Relaxed structures from a DFT study of interstitial H near the interface of SiO2 on Si(001) (model 2)

They can include metastable forms and reference structures, such as a clean host or a free molecule. Learned potentials proposed many of the starting structures, and made any amorphous part.

A periodic cell (H7O84Si167, charge +1), relaxed in HSE06:
258
Lattice="12.1738 0 0 0 12.1738 0 0.0833 -0.0539 29.9199" pbc="T T T"
H 12.119 8.161 0.058
Si 9.082 6.886 0.234
Si 7.04 10.681 0.532
Si 4.108 5.253 0.659
Si 0.953 0.387 0.812
O 7.826 7.739 0.815
O 8.792 5.427 0.926
Si 10.265 2.833 0.995
H 3.547 1.22 1.143
O 3.89 6.792 1.087
Si 11.156 7.753 1.091
Si 4.94 1.733 1.236
Si 0.064 4.132 1.246
O 2.07 11.424 1.154
Si 10.941 11.587 1.244
H 8.961 3.337 1.949
O 2.986 9.095 1.895
Si 7.312 8.797 1.978
Si 6.163 0.007 2.208
Si 1.141 2.32 2.294
Si 4.719 3.748 2.353
Si 8.636 4.805 2.421
Si 3.544 7.653 2.428
Si 9.957 1.062 2.49
Si 12.05 6.095 2.487
Si 11.002 9.63 2.486
Si 2.525 10.56 2.463
Si 5.571 8.025 3.54
Si 7.924 0.669 3.623
Si 6.636 4.325 3.603
Si 9.028 9.205 3.634
Si 4.36 11.496 3.622
Si 2.954 3.009 3.685
Si 1.801 6.685 3.721
Si 0.645 10.225 3.833
Si 11.653 1.818 3.873
Si 10.317 5.504 3.895
Si 3.68 1.167 4.971
Si 7.314 2.495 4.982
Si 6.088 6.177 4.957
Si 4.933 9.733 5.042
Si 8.497 11.015 5.025
Si 2.386 4.841 5.057
Si 9.631 7.393 5.086
Si 0.052 12.109 5.131
Si 10.969 3.648 5.176
Si 1.223 8.44 5.182
Si 5.487 1.843 6.343
Si 4.263 5.492 6.341
Si 1.897 0.572 6.416
Si 9.104 3.043 6.434
Si 7.85 6.718 6.43
Si 3.1 9.104 6.419
Si 6.708 10.377 6.411
Si 10.34 11.552 6.408
Si 0.617 4.276 6.494
Si 11.507 7.906 6.455
Si 6.098 0.029 7.738
Si 4.882 3.665 7.72
Si 9.739 1.202 7.764
Si 1.253 2.403 7.772
Si 8.499 4.883 7.774
Si 12.14 6.096 7.823
Si 3.667 7.287 7.766
Si 7.279 8.551 7.78
Si 10.939 9.746 7.793
Si 2.48 10.933 7.779
Si 7.921 0.595 9.11
Si 11.586 1.787 9.116
Si 3.069 3.043 9.115
Si 6.686 4.257 9.128
Si 1.825 6.725 9.131
Si 5.463 7.93 9.136
Si 9.11 9.133 9.131
Si 0.622 10.347 9.12
Si 4.293 11.586 9.116
Si 10.319 5.469 9.158
Si 3.669 1.212 10.49
Si 7.29 2.397 10.463
Si 10.946 3.606 10.459
Si 2.444 4.881 10.453
Si 6.102 6.11 10.472
Si 9.727 7.327 10.489
Si 1.222 8.547 10.508
Si 4.869 9.771 10.486
Si 8.527 10.959 10.489
Si 12.195 12.146 10.509
Si 9.121 2.965 11.804
Si 0.604 4.257 11.779
Si 4.276 5.491 11.807
Si 7.912 6.738 11.846
Si 6.695 10.38 11.833
Si 1.861 0.574 11.868
Si 5.487 1.799 11.86
Si 11.544 7.949 11.851
Si 3.045 9.198 11.858
Si 10.365 11.512 11.864
Si 1.25 2.45 13.126
Si 8.504 4.829 13.076
Si 12.125 6.076 13.117
Si 3.692 7.346 13.125
Si 9.713 1.142 13.2
Si 4.908 3.667 13.161
Si 7.353 8.612 13.203
Si 10.982 9.732 13.314
Si 2.432 10.953 13.339
Si 6.034 12.134 13.255
Si 11.601 1.8 14.432
Si 10.275 5.426 14.445
Si 1.805 6.747 14.356
Si 3.085 3.046 14.477
Si 6.748 4.269 14.51
Si 5.521 7.97 14.491
Si 7.875 0.52 14.582
Si 9.135 9.175 14.685
Si 4.268 11.507 14.737
Si 0.604 10.355 14.753
Si 2.549 4.991 15.662
Si 7.403 2.443 15.832
Si 10.974 3.601 15.759
Si 6.362 6.211 15.784
Si 9.405 7.118 15.838
Si 3.666 1.294 15.938
Si 1.164 8.353 15.949
Si 12.156 0.155 15.997
Si 4.864 9.575 16.097
Si 8.49 10.989 16.139
O 7.874 6.661 16.398
Si 0.616 4.492 16.92
Si 4.234 6.041 16.99
Si 11.488 7.293 17.094
Si 10.108 0.277 17.22
Si 5.564 1.995 17.172
Si 9.353 2.602 17.163
Si 1.795 0.933 17.322
Si 3.217 8.222 17.26
Si 6.75 9.97 17.524
O 12.119 5.858 17.554
O 5.322 3.35 18.034
O 6.005 0.857 18.231
H 2.166 11.981 18.214
Si 1.47 3.023 18.488
O 11.334 8.083 18.493
O 9.128 3.362 18.622
Si 4.282 4.416 18.663
O 3.005 8.504 18.867
O 2.904 3.624 18.993
Si 6.021 11.619 19
O 9.931 10.167 19.15
Si 7.291 8.409 19.333
O 8.84 7.861 19.4
Si 10.501 11.66 19.379
O 6.264 7.143 19.482
Si 10.254 8.644 19.526
O 4.538 11.372 19.611
O 0.503 2.96 19.784
O 12.069 11.701 19.834
O 4.892 4.949 20.06
Si 8.915 3.211 20.224
O 7.069 11.711 20.234
O 7.905 1.988 20.503
Si 2.946 8.317 20.475
H 7.077 9.23 20.545
O 9.651 0.073 20.627
Si 5.394 6.371 20.629
O 2.336 0.025 20.785
O 10.332 2.89 20.919
O 1.453 7.89 20.919
Si 8.127 0.471 21.006
O 8.264 4.501 20.963
O 4.084 7.267 20.977
O 10.987 8.644 20.954
Si 3.656 11.264 20.954
Si 11.911 2.763 21.18
O 3.238 9.73 21.18
Si 0.76 12.112 21.152
O 0.185 1.321 21.747
Si 12.211 7.898 21.7
O 11.727 6.365 21.805
O 6.328 6 21.909
O 4.547 11.699 22.221
O 0.119 3.846 22.297
Si 7.354 4.793 22.283
O 0.646 10.987 22.277
H 7.947 0.332 22.452
O 6.587 3.429 22.73
Si 12.013 5.281 22.949
O 0.137 8.628 23.152
Si 12.235 10.199 23.536
O 8.258 5.215 23.568
O 4.988 1.562 23.725
O 1.157 5.769 23.723
Si 4.611 0 23.753
O 10.722 10.724 23.783
O 10.821 5.305 24.024
Si 6.12 2.642 24.063
O 3.165 11.922 24.432
Si 9.429 4.796 24.608
O 5.724 11.384 24.605
O 9.562 3.185 24.745
O 7.345 1.863 24.8
O 0.981 10.487 24.844
O 8.217 10.626 24.766
O 3.243 5.21 25.019
O 5.62 6.341 24.962
O 6.336 8.865 24.955
Si 9.735 11.089 25.004
O 5.485 3.728 25.067
O 9.67 0.533 25.195
Si 1.661 5.396 25.19
Si 6.736 10.381 25.332
Si 8.843 1.909 25.411
Si 4.752 5.084 25.488
Si 2.391 10.977 25.475
O 0.99 3.978 25.637
Si 6.048 7.593 25.884
O 3.313 9.711 25.88
O 9.192 5.467 26.071
O 1.292 6.616 26.195
O 10.313 10.197 26.222
O 2.894 2.417 26.622
O 0.437 1.556 26.841
Si 1.369 2.905 26.791
O 7.367 7.239 26.75
O 4.849 7.901 26.921
O 2.131 11.744 26.871
O 8.768 2.186 27.005
O 6.676 10.535 26.966
O 4.739 5.133 27.107
H 3.621 2.678 27.192
Si 8.269 6.014 27.276
Si 3.733 8.998 27.274
O 12.026 8.507 27.486
Si 1.099 7.439 27.57
Si 11.132 9.873 27.559
Si 0.9 0.222 27.669
O 7.309 4.795 27.766
O 2.429 8.299 27.925
O 11.999 11.208 27.872
O 5.437 2.903 28.103
Si 5.774 4.494 28.147
O 1.115 3.688 28.172
O 5.546 0.277 28.297
O 4.43 10.046 28.31
Si 5.847 10.846 28.343
O 9.27 0.119 28.515
Si 8.871 1.68 28.508
O 9.125 6.562 28.55
O 0.913 6.293 28.724
O 10.011 9.76 28.753
Si 5.885 1.665 29.055
O 1.276 0.726 29.169
O 7.482 1.835 29.306
Si 1.308 4.812 29.285
O 9.919 2.6 29.363
O 5.485 5.12 29.602
Si 9.396 11.051 29.585
O 2.866 4.747 29.764

A periodic cell (H7O84Si167, net moment 1 μB), relaxed in HSE06:
258
Lattice="12.1738 0 0 0 12.1738 0 0.0833 -0.0539 29.9199" pbc="T T T"
H 12.083 8.129 0.055
Si 9.033 6.938 0.316
H 8.903 3.769 0.384
Si 7.022 10.699 0.574
Si 10.077 2.941 0.696
Si 4.122 5.267 0.687
O 7.792 7.932 0.665
Si 0.902 0.425 0.814
H 3.614 1.261 1.018
O 3.901 6.814 1.094
Si 11.121 7.797 1.117
Si 4.998 1.771 1.23
Si 12.12 4.126 1.163
O 2.006 11.45 1.182
Si 10.832 11.736 1.23
O 8.602 5.687 1.256
O 2.962 9.113 1.907
Si 7.282 8.817 1.976
Si 6.149 0.034 2.241
Si 1.08 2.373 2.265
Si 9.839 1.324 2.413
Si 4.732 3.761 2.382
Si 3.52 7.666 2.433
Si 12 6.08 2.462
Si 10.955 9.732 2.451
Si 2.487 10.578 2.473
Si 8.677 4.714 2.557
Si 5.556 8.014 3.546
Si 7.918 0.705 3.634
Si 9.018 9.207 3.628
Si 4.333 11.508 3.626
Si 2.919 3.022 3.658
Si 6.646 4.297 3.661
Si 1.759 6.68 3.695
Si 11.591 1.851 3.834
Si 0.601 10.247 3.83
Si 10.333 5.51 3.959
Si 3.648 1.186 4.967
Si 7.275 2.48 5.035
Si 2.369 4.851 5.049
Si 6.073 6.168 4.972
Si 4.917 9.738 5.037
Si 8.482 11.027 5.011
Si 9.637 7.415 5.102
Si 12.182 12.145 5.102
Si 10.978 3.652 5.207
Si 1.188 8.444 5.16
Si 4.241 5.503 6.347
Si 1.859 0.588 6.401
Si 5.448 1.84 6.369
Si 9.093 3.049 6.447
Si 7.842 6.732 6.43
Si 3.071 9.11 6.403
Si 6.693 10.39 6.405
Si 10.32 11.562 6.404
Si 0.62 4.28 6.514
Si 11.497 7.926 6.474
Si 6.071 0.027 7.749
Si 4.857 3.676 7.731
Si 9.723 1.208 7.771
Si 1.247 2.408 7.786
Si 8.487 4.894 7.777
Si 12.131 6.107 7.831
Si 3.642 7.3 7.765
Si 7.264 8.564 7.778
Si 10.929 9.768 7.802
Si 2.453 10.944 7.763
Si 7.902 0.6 9.114
Si 11.573 1.793 9.122
Si 3.056 3.048 9.133
Si 6.672 4.266 9.129
Si 1.81 6.735 9.142
Si 5.445 7.94 9.132
Si 9.096 9.145 9.132
Si 0.611 10.361 9.127
Si 4.265 11.584 9.118
Si 10.307 5.478 9.162
Si 12.186 -0.017 10.52
Si 3.659 1.214 10.499
Si 7.277 2.406 10.466
Si 10.934 3.614 10.463
Si 2.43 4.89 10.463
Si 6.087 6.119 10.471
Si 9.715 7.337 10.491
Si 1.208 8.559 10.516
Si 4.85 9.775 10.49
Si 8.513 10.967 10.495
Si 9.109 2.971 11.808
Si 0.589 4.264 11.787
Si 4.267 5.497 11.812
Si 7.9 6.744 11.847
Si 6.68 10.386 11.836
Si 1.851 0.582 11.88
Si 5.478 1.803 11.867
Si 11.531 7.957 11.857
Si 3.031 9.202 11.868
Si 10.354 11.52 11.87
Si 1.24 2.458 13.136
Si 8.494 4.834 13.081
Si 12.113 6.084 13.124
Si 3.682 7.348 13.133
Si 9.704 1.15 13.207
Si 4.898 3.672 13.168
Si 7.342 8.618 13.204
Si 10.973 9.741 13.321
Si 2.423 10.96 13.347
Si 6.027 12.14 13.263
Si 11.592 1.806 14.444
Si 1.797 6.748 14.364
Si 3.075 3.054 14.486
Si 6.74 4.271 14.518
Si 10.264 5.429 14.453
Si 5.514 7.972 14.495
Si 7.868 0.524 14.59
Si 9.125 9.18 14.688
Si 4.26 11.513 14.745
Si 0.596 10.361 14.761
Si 2.537 4.994 15.677
Si 7.396 2.445 15.844
Si 10.966 3.606 15.774
Si 6.356 6.214 15.789
Si 9.397 7.123 15.841
Si 3.656 1.301 15.945
Si 12.15 0.161 16.009
Si 1.162 8.358 15.952
Si 4.862 9.579 16.1
Si 8.485 10.992 16.145
O 7.867 6.667 16.408
Si 0.604 4.5 16.94
Si 4.229 6.044 16.995
Si 11.484 7.304 17.092
Si 10.103 0.274 17.235
Si 5.554 1.996 17.18
Si 9.347 2.601 17.177
Si 1.788 0.946 17.335
Si 3.217 8.226 17.262
Si 6.747 9.971 17.529
O 12.106 5.87 17.569
O 5.319 3.353 18.042
O 5.981 0.855 18.243
H 2.16 11.998 18.23
Si 1.466 3.036 18.51
O 11.337 8.115 18.481
O 9.124 3.363 18.637
Si 4.285 4.423 18.672
O 3.02 8.507 18.87
O 2.905 3.637 19.006
Si 6.015 11.616 19.007
O 9.919 10.166 19.196
Si 7.302 8.407 19.333
O 8.849 7.852 19.395
Si 10.498 11.66 19.397
O 6.276 7.143 19.488
Si 10.259 8.64 19.535
O 4.538 11.353 19.627
O 0.52 2.97 19.821
O 12.067 11.693 19.848
O 4.905 4.951 20.068
Si 8.918 3.211 20.24
O 7.071 11.715 20.233
O 7.903 1.993 20.521
Si 2.954 8.306 20.475
H 7.097 9.229 20.547
O 9.652 0.086 20.64
Si 5.41 6.371 20.638
O 2.337 0.015 20.8
O 10.338 2.881 20.925
O 1.462 7.852 20.898
Si 8.124 0.473 21.016
O 8.281 4.505 20.984
O 4.099 7.267 20.982
O 10.999 8.605 20.958
Si 3.655 11.249 20.97
Si 11.913 2.753 21.207
O 3.222 9.718 21.191
Si 0.761 12.098 21.167
Si 12.23 7.86 21.696
O 0.185 1.306 21.761
O 11.744 6.33 21.813
O 6.346 6.007 21.918
O 4.551 11.675 22.233
O 0.104 3.818 22.345
Si 7.366 4.796 22.303
O 0.647 10.968 22.286
H 7.937 0.322 22.459
O 6.579 3.438 22.725
Si 12.023 5.267 22.982
O 0.184 8.591 23.142
Si 0.087 10.157 23.544
O 8.27 5.206 23.593
O 5.01 1.538 23.724
O 1.181 5.754 23.729
Si 4.63 -0.025 23.768
O 10.736 10.637 23.79
Si 6.141 2.624 24.055
O 10.831 5.324 24.055
O 3.186 11.903 24.451
Si 9.444 4.79 24.638
O 5.744 11.348 24.605
O 7.39 1.833 24.726
O 9.593 3.177 24.729
O 1.013 10.451 24.843
O 8.233 10.609 24.792
O 3.297 5.215 24.988
O 5.691 6.304 25.032
O 6.377 8.83 24.984
Si 9.761 11.048 25.009
O 9.726 0.502 25.105
O 5.522 3.697 25.081
Si 1.715 5.388 25.191
Si 8.885 1.868 25.35
Si 6.753 10.355 25.358
Si 4.788 5.051 25.513
Si 2.413 10.951 25.494
O 1.046 3.968 25.632
Si 6.102 7.572 25.94
O 3.346 9.691 25.895
O 9.21 5.443 26.11
O 1.353 6.612 26.191
O 10.333 10.17 26.239
O 2.962 2.435 26.572
O 0.492 1.552 26.827
Si 1.43 2.895 26.788
O 7.425 7.24 26.814
O 8.796 2.085 26.94
O 2.137 11.717 26.883
O 4.892 7.893 26.96
O 6.668 10.509 26.983
O 4.726 5.08 27.129
H 3.654 2.555 27.226
Si 8.295 5.984 27.335
Si 3.768 8.99 27.299
O 12.077 8.5 27.468
Si 1.141 7.426 27.574
Si 11.161 9.85 27.577
Si 0.91 0.218 27.678
O 7.303 4.775 27.76
O 2.468 8.286 27.941
O 11.997 11.211 27.868
O 5.511 2.874 28.136
O 1.21 3.682 28.166
Si 5.78 4.472 28.173
O 5.606 0.279 28.328
O 4.44 10.057 28.328
O 9.101 12.029 28.314
Si 8.978 1.463 28.397
Si 5.869 10.843 28.378
O 0.943 6.281 28.715
O 9.127 6.445 28.656
O 10.075 9.678 28.794
Si 6.025 1.655 29.081
O 1.294 0.721 29.169
O 10.272 2.048 29.17
O 7.637 1.78 29.257
Si 1.327 4.8 29.303
O 5.49 5.125 29.614
Si 9.367 10.976 29.552
O 2.878 4.751 29.809

A periodic cell (H7O84Si167, net moment 1 μB), relaxed in HSE06:
258
Lattice="12.1738 0 0 0 12.1738 0 0.0833 -0.0539 29.9199" pbc="T T T"
H 12.111 8.155 0.061
Si 9.075 6.878 0.237
Si 7.043 10.67 0.551
Si 4.109 5.255 0.669
Si 0.944 0.394 0.822
O 7.821 7.767 0.769
Si 10.218 2.872 0.937
O 8.779 5.422 0.913
H 3.565 1.229 1.12
O 3.883 6.795 1.093
Si 11.147 7.747 1.095
Si 4.955 1.743 1.246
Si 0.041 4.118 1.235
O 2.066 11.432 1.163
Si 10.931 11.6 1.245
H 9.004 3.422 1.92
O 2.987 9.1 1.904
Si 7.318 8.772 1.985
Si 6.169 0.011 2.22
Si 1.134 2.333 2.293
Si 4.72 3.756 2.369
Si 3.539 7.654 2.438
Si 9.958 1.106 2.453
Si 8.589 4.895 2.464
Si 12.034 6.083 2.482
Si 10.992 9.634 2.478
Si 2.521 10.565 2.471
Si 5.575 8.011 3.543
Si 7.941 0.691 3.613
Si 6.634 4.351 3.608
Si 9.029 9.194 3.638
Si 4.359 11.501 3.628
Si 2.951 3.007 3.69
Si 1.786 6.681 3.72
Si 0.633 10.229 3.833
Si 11.642 1.829 3.864
Si 10.293 5.525 3.894
Si 3.685 1.173 4.981
Si 7.297 2.508 4.97
Si 6.068 6.171 4.969
Si 4.934 9.73 5.038
Si 8.498 11.024 5.011
Si 2.383 4.843 5.063
Si 9.646 7.402 5.099
Si 0.045 12.123 5.125
Si 10.965 3.665 5.162
Si 1.214 8.442 5.183
Si 1.894 0.575 6.415
Si 5.492 1.844 6.355
Si 9.098 3.051 6.418
Si 4.252 5.498 6.361
Si 7.848 6.723 6.423
Si 3.097 9.106 6.417
Si 6.711 10.384 6.405
Si 10.337 11.557 6.405
Si 0.61 4.274 6.493
Si 11.507 7.915 6.476
Si 6.095 0.028 7.743
Si 4.876 3.666 7.728
Si 9.734 1.212 7.755
Si 1.252 2.406 7.773
Si 8.496 4.886 7.768
Si 12.143 6.096 7.828
Si 3.655 7.292 7.776
Si 7.277 8.555 7.774
Si 10.941 9.76 7.8
Si 2.478 10.935 7.777
Si 7.923 0.597 9.108
Si 11.582 1.791 9.111
Si 3.066 3.042 9.12
Si 6.685 4.26 9.126
Si 1.819 6.729 9.142
Si 5.461 7.934 9.134
Si 9.107 9.137 9.129
Si 0.623 10.356 9.125
Si 4.291 11.584 9.118
Si 10.315 5.471 9.155
Si 12.194 -0.019 10.512
Si 3.668 1.212 10.492
Si 7.289 2.4 10.46
Si 10.945 3.61 10.457
Si 2.443 4.883 10.457
Si 6.1 6.113 10.47
Si 9.725 7.33 10.486
Si 1.216 8.553 10.514
Si 4.867 9.772 10.489
Si 8.527 10.963 10.489
Si 9.12 2.967 11.803
Si 0.601 4.259 11.78
Si 4.277 5.492 11.809
Si 7.911 6.74 11.844
Si 6.695 10.383 11.834
Si 1.86 0.578 11.871
Si 5.488 1.8 11.86
Si 11.539 7.953 11.854
Si 3.043 9.198 11.861
Si 10.365 11.516 11.866
Si 1.25 2.454 13.128
Si 8.503 4.83 13.076
Si 12.122 6.079 13.117
Si 3.69 7.346 13.127
Si 9.712 1.145 13.201
Si 4.909 3.668 13.162
Si 7.353 8.614 13.203
Si 10.98 9.736 13.317
Si 2.431 10.955 13.339
Si 6.035 12.137 13.256
Si 11.601 1.802 14.434
Si 10.273 5.427 14.447
Si 1.803 6.747 14.357
Si 3.085 3.049 14.478
Si 6.748 4.27 14.512
Si 5.521 7.97 14.491
Si 7.874 0.523 14.584
Si 9.134 9.176 14.686
Si 4.267 11.51 14.737
Si 0.603 10.356 14.754
Si 2.546 4.991 15.665
Si 7.402 2.444 15.836
Si 10.973 3.603 15.762
Si 6.362 6.212 15.785
Si 9.404 7.119 15.839
Si 3.665 1.296 15.938
Si 1.163 8.354 15.95
Si 12.157 0.156 15.998
Si 4.863 9.576 16.095
Si 8.49 10.991 16.139
O 7.873 6.663 16.405
Si 0.613 4.495 16.924
Si 4.232 6.043 16.989
Si 11.487 7.294 17.093
Si 10.109 0.276 17.222
Si 5.561 1.995 17.174
Si 9.354 2.6 17.165
Si 1.795 0.937 17.324
Si 3.216 8.224 17.258
Si 6.748 9.972 17.523
O 12.117 5.861 17.561
O 5.318 3.35 18.038
O 5.997 0.859 18.239
H 2.166 11.989 18.221
Si 1.468 3.026 18.49
O 11.334 8.087 18.493
O 9.131 3.359 18.627
Si 4.279 4.419 18.663
O 3.007 8.508 18.866
O 2.901 3.63 18.999
Si 6.02 11.618 19.001
O 9.931 10.166 19.163
Si 7.29 8.412 19.329
O 8.839 7.861 19.399
Si 10.504 11.66 19.38
O 6.263 7.147 19.479
Si 10.254 8.642 19.529
O 4.54 11.366 19.618
O 0.504 2.957 19.79
O 12.071 11.697 19.838
O 4.893 4.952 20.06
Si 8.916 3.21 20.228
O 7.072 11.711 20.232
O 7.907 1.987 20.511
Si 2.946 8.316 20.473
H 7.079 9.229 20.545
O 9.656 0.076 20.628
Si 5.396 6.374 20.626
O 2.338 0.023 20.793
O 10.334 2.893 20.926
O 1.453 7.882 20.912
Si 8.13 0.468 21.008
O 8.264 4.501 20.962
O 4.085 7.268 20.976
O 10.986 8.63 20.957
Si 3.657 11.26 20.96
Si 11.913 2.76 21.186
O 3.231 9.727 21.183
Si 0.76 12.107 21.157
Si 12.214 7.887 21.7
O 0.184 1.316 21.75
O 11.734 6.354 21.806
O 6.332 6.007 21.905
O 4.55 11.688 22.226
O 0.125 3.839 22.305
Si 7.349 4.791 22.28
O 0.644 10.981 22.28
H 7.949 0.323 22.453
O 6.566 3.433 22.71
Si 12.015 5.275 22.957
O 0.148 8.618 23.15
Si 0.065 10.188 23.54
O 8.252 5.201 23.568
O 4.978 1.559 23.717
O 1.155 5.767 23.732
Si 4.612 -0.006 23.758
O 10.721 10.699 23.78
Si 6.115 2.639 24.048
O 10.813 5.3 24.018
O 3.166 11.913 24.433
Si 9.425 4.785 24.61
O 5.731 11.385 24.607
O 7.35 1.85 24.749
O 9.563 3.174 24.738
O 0.987 10.479 24.844
O 8.217 10.611 24.77
O 3.249 5.2 25.011
O 5.618 6.337 24.967
O 6.327 8.863 24.956
Si 9.736 11.073 25.004
O 5.496 3.724 25.061
O 9.674 0.52 25.163
Si 1.669 5.391 25.198
Si 6.735 10.375 25.342
Si 8.838 1.89 25.387
Si 4.756 5.074 25.493
Si 2.394 10.97 25.483
O 0.992 3.974 25.637
Si 6.049 7.588 25.889
O 3.317 9.706 25.886
O 9.19 5.457 26.069
O 1.309 6.615 26.198
O 10.319 10.187 26.222
O 2.911 2.442 26.6
O 7.375 7.236 26.741
O 0.451 1.554 26.84
Si 1.379 2.905 26.796
O 4.854 7.898 26.929
O 2.135 11.744 26.873
O 8.732 2.145 26.975
O 6.675 10.53 26.97
O 4.741 5.121 27.109
H 3.619 2.632 27.22
Si 8.273 6.011 27.281
Si 3.74 8.998 27.286
O 12.037 8.503 27.477
Si 1.107 7.434 27.58
Si 11.136 9.866 27.564
Si 0.902 0.22 27.677
O 7.307 4.796 27.762
O 2.436 8.298 27.932
O 12.002 11.205 27.861
O 5.452 2.898 28.115
O 1.135 3.689 28.172
Si 5.777 4.491 28.159
O 5.567 0.279 28.307
O 4.436 10.052 28.313
Si 5.86 10.846 28.363
O 9.235 0.068 28.473
Si 8.888 1.643 28.48
O 9.134 6.56 28.543
O 0.918 6.286 28.724
O 10.021 9.744 28.755
Si 5.915 1.665 29.073
O 1.282 0.72 29.172
O 7.514 1.836 29.302
O 9.995 2.524 29.272
Si 1.313 4.805 29.301
O 5.486 5.128 29.606
Si 9.394 11.037 29.584
O 2.877 4.751 29.758
